Relaxed structures from a DFT study of interstitial Mo in Al5Mo (R-3c)

They can include metastable forms and reference structures, such as a clean host or a free molecule. Learned potentials proposed many of the starting structures, and made any amorphous part.

A periodic cell (Al160Mo33), relaxed in r2SCAN:
193
Lattice="9.8071 5.6621 8.7374 -9.8071 5.6621 8.7374 0 -11.3243 8.7374" pbc="T T T"
Al 0.769 1.424 2.249
Al -0.006 -2.835 4.33
Al -2.458 1.419 4.283
Al 2.492 1.416 4.316
Mo -0.003 -5.669 4.379
Mo 2.45 -1.42 4.383
Al -0.02 -0.009 4.447
Mo 0.068 2.826 4.478
Al -3.235 0.023 6.54
Al -0.832 -7.061 6.565
Al -0.751 -4.291 6.573
Al 1.595 -2.79 6.573
Al -0.867 -1.495 6.574
Al 4.051 -1.476 6.564
Al 1.671 0.004 6.553
Al -0.856 1.445 6.578
Al 4.083 1.429 6.568
Al -3.316 2.761 6.594
Al 1.647 2.767 6.592
Al -0.732 4.238 6.608
Al 4.155 4.217 6.579
Al -2.588 -4.069 8.457
Al 2.424 -4.274 8.692
Mo 4.902 -2.848 8.749
Al -4.93 0.022 8.672
Al 0 -0.021 8.685
Al 4.907 -0.025 8.686
Mo -7.367 1.428 8.745
Mo -2.46 1.422 8.746
Al 2.448 4.226 8.694
Al 7.34 4.191 8.676
Al -7.363 4.264 8.687
Al -2.454 4.25 8.697
Mo 4.875 5.615 8.729
Mo -0.022 -11.269 8.784
Al 0.017 -8.431 8.768
Mo -0.028 -2.863 8.769
Al -2.492 -1.351 8.785
Al 2.447 -1.432 8.796
Mo 2.46 1.391 8.751
Al -4.919 2.842 8.809
Al 0.006 2.812 8.822
Al 4.898 2.797 8.808
Mo -4.899 5.662 8.751
Mo 0.008 5.65 8.766
Al 0 -5.755 8.867
Al -1.912 -5.09 10.523
Al -1.781 -9.031 10.603
Al 1.316 -7.133 10.886
Al 3.358 -5.601 10.904
Al -4.214 -4.105 10.93
Al 3.281 -2.875 10.924
Al -4.17 -1.387 10.919
Al 0.799 -1.419 10.915
Al 5.666 -1.427 10.925
Al 3.296 0.033 10.929
Al -6.528 0.056 10.925
Al -1.614 0.093 10.93
Al 5.742 1.348 10.931
Al -8.97 1.371 10.935
Al -4.069 1.384 10.928
Al 0.847 1.355 10.934
Al -6.593 2.833 10.935
Al -1.688 2.843 10.931
Al 3.201 2.818 10.924
Al 8.113 2.767 10.945
Al -8.946 4.285 10.937
Al -4.06 4.282 10.933
Al 0.83 4.281 10.939
Al 5.717 4.26 10.928
Al 8.183 5.449 10.932
Al -6.502 5.613 10.934
Al -1.599 5.613 10.935
Al 3.26 5.601 10.925
Al -4.077 7.045 10.939
Al 5.584 7.019 10.912
Al 0.784 7.072 10.931
Al -3.793 -7.133 10.988
Al 0.779 -4.263 10.966
Al -1.606 -2.646 10.959
Mo -0.962 -7.006 11.459
Al -4.916 -5.665 13.045
Al 4.943 -5.668 13.048
Al -7.357 -1.413 13.047
Al 7.362 -1.435 13.031
Al 4.866 2.813 13.035
Al 2.453 7.09 13.044
Mo -2.446 -4.261 13.059
Mo 2.491 -4.252 13.108
Mo -7.345 -4.25 13.096
Al -2.483 -1.395 13.081
Al 2.458 -1.432 13.055
Mo -4.905 0.007 13.106
Mo -0.008 -0.025 13.101
Mo 4.896 -0.01 13.112
Al -4.91 2.827 13.063
Al -0.003 2.82 13.056
Mo -2.45 4.238 13.117
Mo 2.439 4.24 13.109
Mo 7.343 4.225 13.117
Al -2.426 7.066 13.063
Mo -4.847 8.474 13.13
Mo 0.011 8.492 13.117
Mo 4.885 8.484 13.119
Al 2.558 -7.102 13.201
Al 0.124 -5.59 13.17
Al -4.901 -2.826 13.172
Al 0.006 -2.83 13.184
Al 4.9 -2.846 13.162
Al -7.361 1.418 13.181
Al -2.456 1.425 13.171
Al 2.442 1.402 13.176
Al 7.348 1.403 13.179
Al -4.889 5.647 13.178
Al 0.002 5.657 13.172
Al 4.887 5.653 13.17
Al -2.565 -7.079 13.337
Al 6.493 -5.699 15.224
Al 6.575 -2.849 15.243
Al 6.424 2.955 15.213
Al -5.669 -7.065 15.301
Al -8.203 -5.602 15.307
Al -3.311 -5.567 15.329
Al 1.655 -5.642 15.327
Al -5.76 -4.271 15.305
Al -0.842 -4.299 15.311
Al 4.077 -4.301 15.296
Al 8.966 -4.262 15.302
Al 1.705 -2.852 15.297
Al -8.125 -2.839 15.288
Al -3.192 -2.833 15.275
Al -5.713 -1.381 15.271
Al -0.829 -1.375 15.299
Al 4.07 -1.394 15.298
Al -8.19 -0.059 15.299
Al 1.615 -0.058 15.289
Al 6.504 -0.086 15.259
Al -3.278 -0.038 15.292
Al -5.679 1.397 15.309
Al -0.757 1.408 15.291
Al 4.132 1.393 15.307
Al -3.302 2.869 15.299
Al 1.61 2.873 15.299
Al -0.842 4.191 15.296
Al 4.016 4.223 15.285
Al -3.208 5.651 15.299
Al 1.667 5.676 15.288
Al -0.832 7.126 15.305
Al 4.043 7.129 15.291
Al -3.275 8.423 15.294
Al 1.611 8.459 15.299
Al 7.208 -4.401 17.329
Al -4.849 -2.839 17.407
Al 0.025 -2.842 17.424
Al 4.919 -2.822 17.44
Mo 7.324 -1.458 17.397
Mo -7.241 -1.427 17.41
Al -2.432 1.41 17.415
Al 2.452 1.409 17.415
Mo 4.85 2.883 17.446
Al -0.008 5.662 17.422
Al -7.361 -4.225 17.55
Al -2.427 -4.247 17.538
Mo -2.422 -1.426 17.475
Mo 2.455 -1.424 17.471
Al -4.851 -0.017 17.515
Al 0.014 -0.01 17.533
Mo -0.001 2.826 17.479
Al -2.452 4.233 17.537
Al 2.427 4.266 17.526
Mo -2.449 7.064 17.486
Al -0.002 8.501 17.55
Al 2.47 -4.246 17.55
Al 4.933 -0.036 17.584
Al 3.22 -0.004 19.65
Al 3.235 2.82 19.644
Al -6.357 -2.846 19.655
Al -1.578 -2.804 19.661
Al 3.329 -2.749 19.662
Al -4.01 -1.468 19.66
Al 0.854 -1.463 19.665
Al -1.658 -0.008 19.656
Al 0.841 1.448 19.662
Al -4.027 1.463 19.656
Al -1.596 2.775 19.656
Al 0.757 4.247 19.665
Al -1.612 5.685 19.664
Al 0.012 0 21.798
Mo -2.439 1.398 21.823
Al -2.408 -1.442 21.89
Al 2.456 -1.409 21.908
Al 0.008 2.825 21.909
Al -0.754 -1.396 24.044

A periodic cell (Al160Mo33), relaxed in r2SCAN:
193
Lattice="9.8071 5.6621 8.7374 -9.8071 5.6621 8.7374 0 -11.3243 8.7374" pbc="T T T"
Al 0.809 1.369 2.129
Al 0.007 -2.832 4.294
Al -2.517 1.349 4.263
Al 2.52 1.367 4.287
Mo 0.192 2.738 4.321
Mo -2.437 -1.417 4.354
Al 0.026 -0.022 4.4
Al -0.742 -4.229 6.522
Al 1.623 -2.781 6.54
Al -0.828 -1.45 6.536
Al -3.218 -0.01 6.547
Al 1.684 0.007 6.529
Al -0.858 1.508 6.505
Al 1.69 2.745 6.547
Al -3.277 2.784 6.533
Al -0.855 -7.021 6.561
Al 1.588 -5.695 6.556
Al 4.105 1.44 6.552
Al -0.572 4.228 6.613
Al 4.165 4.241 6.552
Al -5.839 4.061 6.657
Al -2.368 -4.264 8.612
Al 0.015 -0.005 8.645
Al -0.003 -8.502 8.663
Al 2.453 -4.253 8.668
Mo 0.022 -2.833 8.717
Al -4.9 -0.008 8.654
Al 4.912 -0.008 8.677
Mo -2.44 1.391 8.728
Mo 2.471 1.402 8.735
Al -7.404 4.24 8.705
Al 2.469 4.24 8.676
Al 7.36 4.248 8.661
Mo 4.911 5.656 8.727
Al -0.016 -5.675 8.818
Al -2.428 -1.437 8.775
Al 2.466 -1.421 8.777
Al -4.876 2.801 8.794
Al 0.033 2.791 8.778
Al 4.915 2.828 8.79
Al -2.406 4.15 8.766
Al -3.82 -4.03 10.703
Al -1.609 -8.496 10.906
Al 0.874 -7.148 10.903
Al 3.233 -5.673 10.91
Al 0.854 -4.22 10.909
Al 5.736 -4.206 10.91
Al -6.48 -2.891 10.912
Al -1.509 -2.877 10.923
Al 3.294 -2.883 10.912
Al 0.802 -1.407 10.894
Al 5.669 -1.42 10.916
Al -4.108 -1.331 10.87
Al -1.586 0.037 10.893
Al 3.308 0.039 10.911
Al -6.515 0.051 10.897
Al -4.045 1.392 10.915
Al 0.862 1.366 10.918
Al 5.748 1.365 10.912
Al -6.582 2.82 10.903
Al -1.658 2.8 10.932
Al 3.226 2.829 10.911
Al 8.123 2.821 10.915
Al -8.965 4.27 10.906
Al -4.05 4.287 10.906
Al 0.846 4.285 10.903
Al 5.753 4.28 10.906
Al -6.484 5.587 10.874
Al -1.607 5.602 10.921
Al 3.292 5.625 10.915
Al 8.211 5.611 10.891
Al -4.158 7.062 10.899
Al -1.662 -5.766 11.023
Al -3.979 -7.093 11.119
Al -5.242 -4.846 12.474
Al 4.914 -5.664 13.035
Al -7.392 -1.388 13.037
Al -2.402 -1.391 13.028
Al 2.469 -1.412 13.034
Al 7.343 -1.404 13.049
Al -4.902 2.842 13.037
Al 0.009 2.828 13.038
Al 4.906 2.816 13.034
Al 2.401 7.048 13.032
Al -2.46 7.069 13.036
Al 0.048 -5.631 13.07
Mo 2.456 -4.255 13.099
Mo -2.536 -4.206 13.09
Mo 7.342 -4.245 13.094
Al 0.029 -2.803 13.138
Mo -4.908 0.042 13.09
Mo 0.007 -0.003 13.092
Mo 4.904 -0.002 13.1
Mo 9.801 0.011 13.094
Mo -7.338 4.236 13.086
Mo -2.451 4.238 13.099
Mo 2.441 4.225 13.094
Al -4.889 5.648 13.145
Al 4.888 5.607 13.145
Mo 4.787 8.321 13.087
Mo -4.887 8.482 13.091
Mo -0.03 8.479 13.097
Al 2.501 -7.091 13.162
Al 4.905 -2.832 13.161
Al -4.831 -2.542 13.208
Al -7.356 1.421 13.154
Al -2.447 1.417 13.158
Al 2.462 1.414 13.158
Al 7.357 1.413 13.158
Al -0.012 5.651 13.153
Mo -1.994 -7.37 13.274
Al -4.162 -6.446 13.727
Al -5.62 -4.413 15.131
Al 1.687 -5.612 15.309
Al 6.521 -5.611 15.284
Al 4.088 -4.278 15.29
Al -0.703 -4.19 15.266
Al -3.181 -2.858 15.304
Al -8.109 -2.827 15.289
Al 1.723 -2.821 15.277
Al 6.588 -2.826 15.291
Al -0.828 -1.352 15.286
Al 4.078 -1.365 15.293
Al -5.775 -1.334 15.313
Al -3.302 -0.047 15.276
Al 1.611 -0.04 15.275
Al 6.503 -0.04 15.293
Al -5.673 1.432 15.282
Al -0.769 1.42 15.279
Al 4.142 1.402 15.291
Al -3.298 2.87 15.28
Al 1.6 2.871 15.277
Al 6.515 2.88 15.271
Al -5.742 4.209 15.282
Al -0.849 4.198 15.279
Al 4.05 4.182 15.278
Al 1.66 5.636 15.283
Al -3.22 5.657 15.28
Al 4.045 7.026 15.265
Al -0.861 7.109 15.278
Al -3.278 8.447 15.277
Al 1.566 8.423 15.262
Al -2.824 -5.604 15.516
Mo -4.859 -5.701 17.408
Al -4.917 -2.867 17.366
Al 0.017 -2.816 17.42
Al 4.907 -2.8 17.438
Mo 2.429 -1.432 17.438
Al -2.461 1.417 17.399
Al 2.436 1.44 17.391
Mo 4.896 2.849 17.437
Al -0.008 5.663 17.405
Mo 2.45 7.083 17.443
Mo -0.008 -5.646 17.462
Al -7.309 -4.263 17.482
Al 2.457 -4.248 17.534
Al 7.351 -4.239 17.521
Mo -7.356 -1.423 17.465
Mo -2.453 -1.419 17.456
Mo 7.324 -1.404 17.479
Al -4.902 -0.002 17.522
Al -0.009 0.008 17.523
Mo -4.905 2.828 17.468
Mo -0.018 2.839 17.459
Al -2.457 4.25 17.52
Al 2.444 4.25 17.528
Mo -2.454 7.077 17.468
Al -0.017 8.484 17.517
Al -2.422 -4.19 17.607
Al 4.893 -0.007 17.588
Al 0.755 -4.256 19.642
Al 5.644 -4.256 19.614
Al -6.53 -2.811 19.644
Al -4.081 -1.479 19.628
Al 2.981 -0.05 19.551
Al -1.714 0.006 19.638
Al 0.757 1.502 19.641
Al -1.647 2.805 19.643
Al 0.765 4.245 19.648
Al -1.61 5.705 19.648
Al 0.844 7.033 19.64
Al -1.631 -2.772 19.677
Al 3.274 -2.78 19.653
Al 0.778 -1.494 19.653
Al -0.034 -0.008 21.76
Mo 2.289 1.482 21.818
Al -2.468 -1.412 21.892
Al 2.464 -1.403 21.882
Al -0.047 2.866 21.901
Al -0.771 -1.417 24.009
Al 1.612 0.048 24.001
Al -0.833 1.38 24.01
Mo 0.008 -0.016 26.177

A periodic cell (Al160Mo33), relaxed in r2SCAN:
193
Lattice="9.8071 5.6621 8.7374 -9.8071 5.6621 8.7374 0 -11.3243 8.7374" pbc="T T T"
Al -1.58 -0.08 2.188
Al 0.851 1.373 2.187
Al 0.019 -2.811 4.305
Al -2.438 1.396 4.327
Al 2.483 1.413 4.314
Mo -0.003 -5.634 4.375
Mo -2.434 -1.417 4.376
Al 0.028 0.002 4.43
Mo -4.888 2.795 4.375
Al -0.823 -7.021 6.541
Al -0.694 -4.242 6.529
Al 1.652 -2.779 6.546
Al -3.252 2.792 6.534
Al 1.624 2.779 6.546
Al -0.751 4.243 6.549
Al 4.161 4.239 6.547
Al -3.282 -2.786 6.578
Al -0.829 -1.455 6.561
Al -3.19 -0.008 6.569
Al 1.704 -0.005 6.554
Al -5.715 1.446 6.561
Al -0.81 1.45 6.553
Al 4.08 1.45 6.55
Al -5.645 4.224 6.555
Al -2.266 -4.279 8.597
Al 0.045 -8.454 8.666
Al 0.126 -5.688 8.747
Al 2.49 -4.249 8.671
Mo 0.058 -2.807 8.703
Al -4.856 -0.022 8.692
Al 0.019 -0.018 8.686
Al 4.922 -0.001 8.678
Mo -7.343 1.447 8.728
Mo -2.43 1.405 8.738
Mo 2.475 1.409 8.737
Al -2.424 4.223 8.669
Al 2.47 4.225 8.673
Al 7.368 4.245 8.68
Al -7.331 4.261 8.673
Mo 0.029 5.642 8.741
Mo 4.923 5.636 8.73
Mo -4.875 5.65 8.732
Mo -4.911 -2.864 8.806
Al 2.473 -1.412 8.803
Al -4.874 2.822 8.795
Al 0.02 2.813 8.792
Al 4.916 2.824 8.79
Al -2.428 -1.472 8.852
Al -3.297 -4.956 10.774
Al -1.539 -8.644 10.89
Al 1.017 -7.195 10.897
Mo -1.229 -6.133 10.894
Al 3.276 -5.667 10.917
Al 0.864 -4.288 10.933
Al -1.52 -3.067 10.946
Al 3.293 -2.889 10.919
Al 0.766 -1.468 10.929
Al 5.671 -1.413 10.919
Al -6.487 0.048 10.896
Al -1.59 0.022 10.926
Al 3.304 0.034 10.924
Al 8.144 0.101 10.934
Al -8.945 1.411 10.922
Al -4.03 1.36 10.925
Al 0.86 1.353 10.921
Al 5.74 1.382 10.921
Al -6.553 2.835 10.918
Al -1.657 2.81 10.923
Al 3.237 2.814 10.926
Al 8.138 2.831 10.927
Al -8.931 4.292 10.916
Al -4.029 4.275 10.918
Al 0.862 4.26 10.918
Al 5.764 4.255 10.924
Al -6.475 5.617 10.915
Al -1.583 5.589 10.923
Al 3.309 5.583 10.917
Al 0.785 7.038 10.923
Al 5.696 6.981 10.924
Al -4.1 7.055 10.921
Al -4.122 -1.453 10.97
Al -5.237 -3.836 11.298
Al -4.854 -5.755 13.028
Al 4.943 -5.671 13.048
Al 0.061 -5.634 13.049
Al -7.332 -1.392 12.999
Al -2.371 -1.434 13.029
Al 2.482 -1.428 13.043
Al 7.367 -1.412 13.039
Al -4.871 2.836 13.046
Al 2.478 7.054 13.044
Mo 0.029 -8.493 13.086
Al -2.386 -7.037 13.081
Mo 2.518 -4.245 13.12
Mo -4.887 0.044 13.121
Mo 0.031 -0.003 13.11
Mo 4.924 0.002 13.102
Al 0.028 2.815 13.055
Al 4.918 2.823 13.065
Mo -7.325 4.248 13.103
Mo -2.422 4.238 13.11
Mo 2.472 4.235 13.1
Al -2.432 7.057 13.052
Mo -4.873 8.48 13.104
Mo 0.015 8.47 13.112
Al 2.504 -7.079 13.163
Mo -2.463 -4.193 13.199
Al 0.045 -2.852 13.172
Al 4.923 -2.835 13.165
Al -7.331 1.428 13.16
Al -2.42 1.408 13.167
Al 2.477 1.404 13.168
Al 7.37 1.438 13.18
Al 0.008 5.638 13.157
Al 4.92 5.641 13.175
Al -4.876 5.654 13.163
Al -4.799 -2.649 13.386
Al -8.059 -2.84 15.247
Al 1.688 5.698 15.244
Al -8.167 -5.599 15.27
Al -3.266 -5.65 15.281
Al 1.635 -5.645 15.277
Al 6.539 -5.634 15.277
Al -5.693 -4.312 15.261
Al -0.805 -4.319 15.287
Al 4.086 -4.311 15.282
Al 1.719 -2.856 15.289
Al 6.601 -2.846 15.265
Al -0.801 -1.392 15.289
Al 4.098 -1.394 15.293
Al -5.727 -1.308 15.336
Al -8.157 -0.053 15.268
Al -3.249 -0.055 15.281
Al 1.637 -0.082 15.271
Al 6.516 -0.039 15.281
Al -5.639 1.435 15.292
Al -0.722 1.413 15.306
Al 4.168 1.409 15.304
Al -3.269 2.871 15.291
Al 1.641 2.874 15.291
Al -5.717 4.208 15.294
Al -0.81 4.187 15.306
Al 4.092 4.182 15.292
Al -3.193 5.654 15.294
Al -0.835 7.126 15.282
Al -3.279 8.443 15.291
Al 1.624 8.453 15.293
Al -0.745 9.912 15.298
Al -3.132 -2.851 15.362
Al -4.865 -2.851 17.41
Al 0.018 -2.875 17.406
Al 4.919 -2.877 17.402
Mo -7.264 -1.447 17.441
Mo 7.337 -1.443 17.402
Al 2.46 1.33 17.371
Al -2.42 1.413 17.411
Al 2.449 4.402 17.396
Al -0.007 5.712 17.404
Mo -9.788 -5.636 17.477
Al -2.421 -4.286 17.544
Al 2.467 -4.285 17.526
Al 7.347 -4.267 17.493
Al -7.312 -4.246 17.503
Mo 2.453 -1.46 17.464
Mo -2.418 -1.421 17.48
Al -4.85 0.004 17.539
Al 0.011 -0.041 17.523
Mo -4.874 2.829 17.481
Mo 0.082 2.833 17.532
Al -2.426 4.255 17.535
Mo -2.436 7.087 17.47
Al 0.015 8.518 17.529
Al 4.865 -0.048 17.564
Al 2.62 2.97 19.401
Al 3.311 -2.861 19.649
Al -6.445 -2.822 19.643
Al 5.84 -1.711 19.65
Al -1.642 2.785 19.648
Al -1.605 -2.824 19.663
Al -4.044 -1.48 19.652
Al 0.798 -1.539 19.653
Al 3.07 -0.181 19.658
Al -1.703 -0.033 19.66
Al 0.676 1.345 19.702
Al -4.053 1.46 19.666
Al 0.584 4.387 19.662
Mo 2.507 1.422 21.746
Al 0.008 -0.048 21.814
Mo -2.422 1.406 21.826
Al 2.458 -1.46 21.913
Al -2.433 -1.44 21.904
Al 0.027 2.849 21.901
Al -0.819 1.384 24.018

A periodic cell (Al160Mo33), relaxed in r2SCAN:
193
Lattice="9.8071 5.6621 8.7374 -9.8071 5.6621 8.7374 0 -11.3243 8.7374" pbc="T T T"
Al 0.838 -1.321 2.205
Al -1.363 0.361 2.416
Al -0.039 -2.819 4.266
Al 2.472 1.428 4.32
Al -2.513 1.509 4.404
Mo 0.01 2.822 4.362
Al 0.062 0.003 4.508
Al -0.851 -6.988 6.541
Al 1.606 -5.682 6.547
Al -0.797 -4.244 6.545
Al 1.581 -2.789 6.528
Al -0.868 -1.464 6.536
Al -3.217 0.017 6.544
Al 1.595 2.787 6.542
Al 1.686 -0.021 6.577
Al 3.998 1.426 6.553
Al -5.722 1.468 6.553
Al -0.856 1.475 6.559
Al -3.308 2.832 6.57
Al 4.132 4.231 6.553
Al 7.893 3.55 8.112
Al 0.05 -8.461 8.708
Mo 2.445 -7.065 8.737
Mo -2.437 -6.859 8.695
Al -2.461 -4.157 8.662
Al 2.454 -4.231 8.673
Mo -4.905 -2.804 8.724
Mo -0.002 -2.806 8.729
Mo 4.897 -2.838 8.732
Al -4.894 0.001 8.675
Al -0.013 0.003 8.674
Al 4.878 -0.02 8.661
Mo -7.322 1.397 8.727
Mo -2.46 1.426 8.737
Mo 2.424 1.402 8.735
Al 2.399 4.223 8.669
Al -7.31 4.283 8.665
Al -2.451 4.262 8.676
Mo 4.695 5.653 8.724
Al 0.012 -5.607 8.8
Al -2.458 -1.391 8.782
Al 2.445 -1.426 8.793
Al -4.901 2.84 8.795
Al -0.017 2.832 8.791
Al 4.919 2.841 8.783
Al 7.046 5.286 9.363
Al 8.078 3.007 10.769
Al 0.922 -9.832 10.904
Al 0.886 -7.052 10.947
Al -1.682 -5.566 10.922
Al 3.241 -5.639 10.927
Al -4.057 -4.202 10.904
Al 0.851 -4.17 10.927
Al 5.749 -4.2 10.929
Al -6.502 -2.861 10.915
Al 3.304 -2.866 10.922
Al -1.605 -2.821 10.927
Al -4.13 -1.409 10.92
Al 0.772 -1.395 10.915
Al 5.681 -1.406 10.91
Al -6.501 0.039 10.92
Al 3.29 0.046 10.909
Al -1.615 0.051 10.917
Al 8.207 0.059 10.927
Al -4.068 1.377 10.917
Al 0.821 1.368 10.916
Al 5.75 1.378 10.902
Al -6.597 2.832 10.914
Al -1.694 2.833 10.917
Al 3.173 2.813 10.9
Al -4.059 4.291 10.917
Al 0.806 4.287 10.921
Al -6.489 5.627 10.924
Al -1.619 5.618 10.915
Al 3.203 5.658 10.902
Al -1.529 -8.266 10.988
Al -8.947 1.333 10.951
Al 5.5 4.242 11.032
Al -4.901 -5.641 13.021
Al -7.362 -1.406 13.043
Al 2.454 -1.406 13.036
Al 7.345 -1.408 13.039
Al -4.908 2.828 13.037
Al -0.004 2.829 13.043
Mo 7.342 4.31 13.046
Al -2.439 7.057 13.029
Al 2.446 7.091 13.03
Mo -4.92 -8.465 13.104
Mo 4.876 -8.499 13.076
Al 4.931 -5.669 13.076
Al 0.002 -5.638 13.051
Mo 7.349 -4.274 13.117
Mo -7.347 -4.221 13.092
Mo -2.454 -4.218 13.11
Mo 2.449 -4.232 13.102
Al -2.456 -1.398 13.052
Mo -4.908 0.006 13.106
Mo -0.003 0.004 13.106
Mo 4.893 0.021 13.078
Mo 9.8 0.008 13.103
Al 7.363 1.469 13.119
Al 4.872 2.798 13.08
Mo -2.455 4.233 13.097
Mo 2.454 4.248 13.081
Mo -7.36 4.252 13.093
Al 2.452 -7.066 13.172
Al -2.471 -7.023 13.154
Al -4.902 -2.811 13.152
Al 0.002 -2.814 13.165
Al 4.907 -2.832 13.159
Al -7.357 1.424 13.16
Al -2.452 1.415 13.158
Al 2.434 1.411 13.155
Al -4.902 5.656 13.161
Al -0.002 5.659 13.166
Al 4.891 5.707 13.17
Al 6.493 0.022 15.242
Al 6.499 2.921 15.25
Al -3.457 8.275 15.189
Al 1.695 8.437 15.245
Al -0.77 -7.067 15.279
Al -5.665 -7.049 15.268
Al -3.29 -5.593 15.293
Al 1.613 -5.618 15.29
Al -8.15 -5.525 15.299
Al -5.722 -4.258 15.269
Al -0.841 -4.277 15.286
Al 4.038 -4.303 15.252
Al -8.132 -2.807 15.284
Al -3.217 -2.811 15.286
Al 1.678 -2.814 15.281
Al 6.547 -2.802 15.281
Al -5.754 -1.362 15.288
Al -0.848 -1.361 15.287
Al 4.06 -1.35 15.266
Al -3.3 -0.037 15.292
Al 1.6 -0.033 15.29
Al -5.679 1.414 15.286
Al -0.769 1.42 15.286
Al 4.118 1.431 15.282
Al -3.299 2.839 15.281
Al 1.608 2.882 15.278
Al -5.756 4.181 15.276
Al -0.846 4.207 15.285
Al 4.053 4.22 15.279
Al -3.226 5.573 15.278
Al 1.689 5.662 15.272
Al -0.841 7.163 15.287
Al 8.884 -4.213 15.399
Al 6.577 -5.556 15.493
Al -4.893 -2.813 17.41
Al -0.013 -2.816 17.409
Al 4.812 -2.848 17.376
Al -2.449 1.405 17.424
Al 2.454 1.428 17.407
Al 0.005 5.622 17.412
Mo -0.025 -5.655 17.469
Mo -4.904 -5.649 17.467
Al -7.318 -4.23 17.513
Al -2.449 -4.231 17.534
Al 2.395 -4.226 17.52
Mo -2.455 -1.409 17.475
Mo 2.456 -1.396 17.466
Al -4.904 0.007 17.536
Al -0.002 0.008 17.533
Al 4.896 0.039 17.513
Mo 0.006 2.825 17.469
Al -2.446 4.194 17.538
Al 2.455 4.248 17.529
Mo -2.477 6.909 17.456
Mo -0.008 11.236 17.465
Mo 7.33 -3.698 17.65
Al 0.286 8.417 17.584
Al 5.676 -4.224 19.646
Al 0.847 -1.454 19.646
Al 5.78 -1.491 19.617
Al 3.233 0.013 19.649
Al 0.869 1.477 19.634
Al -4.134 -4.241 19.651
Al 0.742 -4.24 19.653
Al -6.486 -2.754 19.652
Al -1.619 -2.77 19.666
Al 3.285 -2.776 19.66
Al -4.048 -1.443 19.668
Al -1.687 -0.005 19.668
Al -1.605 2.776 19.674
Al 0.765 4.228 19.668
Al 0.026 0.087 21.725
Mo 0.011 -2.841 21.812
Al 2.445 -1.378 21.887
Al -0.02 2.829 21.931
Al -2.465 -1.416 21.963
Al -0.498 -1.287 23.815
